Relaxed structures: In0.4375Al0.5625As/GaAs0.9375P0.0625 on GaAs(001)

Each layer is strained to the substrate's lattice, and an alloy is one quasirandom cell.

A superlattice of the two layers (Al14As47Ga24In10P), relaxed in r2SCAN:
96
Lattice="7.9917 0 0 0 7.9917 0 0 0 34.9839" pbc="T T T"
Al 4.012 4.007 0.776
In 7.965 4 0.801
Al 4.013 7.979 0.816
In 7.967 7.987 0.807
As 5.873 3.989 2.347
As 2.106 4.083 2.264
As 2.09 7.906 2.3
As 5.893 0.006 2.382
In 2.048 2.014 3.823
Al 5.944 2.014 3.787
Al 2.042 5.978 3.774
Al 5.949 5.978 3.77
As 7.989 5.896 5.126
As 7.875 2.095 5.254
As 3.999 5.993 5.255
As 4.12 1.996 5.389
Al 4.024 4.031 6.726
Al 7.953 4.035 6.718
Al 4.029 7.954 6.728
In 7.95 7.954 6.732
As 2.002 4.001 8.074
As 2.107 0.001 8.176
As 5.978 4.111 8.192
As 5.872 7.883 8.294
In 2.071 2.03 9.772
In 5.935 2.027 9.767
In 2.066 5.968 9.777
Al 5.94 5.97 9.771
As 7.889 5.987 11.179
As 0.006 2.003 11.299
As 4.119 5.971 11.404
As 4.006 2.013 11.527
Al 4.034 4.029 12.899
In 7.949 4.036 12.872
Al 4.034 7.954 12.864
In 7.951 7.95 12.858
As 2.087 4.119 14.341
As 2.094 7.868 14.323
As 5.898 3.999 14.475
As 5.893 7.987 14.456
In 2.029 1.993 15.821
Al 5.962 1.993 15.873
Al 2.027 5.998 15.867
Al 5.965 5.998 15.881
As 7.91 1.994 17.332
As 0.003 5.998 17.264
As 3.993 5.995 17.33
As 4.079 1.996 17.401
Ga 7.98 4.01 18.721
Ga 7.98 7.978 18.727
Ga 4.006 4.011 18.769
Ga 4.007 7.976 18.772
As 1.986 3.995 20.147
As 1.986 0 20.151
As 6.006 4.012 20.174
As 6.005 7.975 20.177
Ga 1.989 1.998 21.57
Ga 6.002 1.998 21.572
Ga 1.993 5.993 21.566
Ga 6.001 5.993 21.597
As 0.001 1.998 23.003
As 3.995 1.998 22.978
As 0.008 5.993 22.996
As 3.989 5.993 22.986
Ga 3.994 0.002 24.398
Ga 0.002 4.004 24.413
Ga 3.994 3.994 24.398
Ga 0.002 7.983 24.413
As 2.003 4.003 25.82
As 5.989 4.004 25.817
As 2.003 7.985 25.821
As 5.989 7.983 25.818
Ga 1.995 1.998 27.216
Ga 5.997 1.998 27.216
Ga 2.039 5.993 27.251
Ga 5.954 5.993 27.252
As 0.002 1.999 28.639
As 3.994 1.998 28.609
As 0.001 5.992 28.639
P 3.995 5.993 28.607
Ga 3.994 4.041 29.97
Ga 3.994 7.946 29.967
Ga 0.003 3.997 30.06
Ga 0.003 7.991 30.054
As 2.036 4.004 31.436
As 5.957 3.998 31.423
As 2.034 7.984 31.429
As 5.958 7.99 31.416
Ga 2.053 1.995 32.844
Ga 5.94 1.995 32.839
Ga 5.954 5.997 32.826
Ga 2.043 5.997 32.858
As 7.99 1.995 34.156
As 7.978 5.996 34.155
As 4.018 6.003 34.334
As 3.999 1.988 34.358
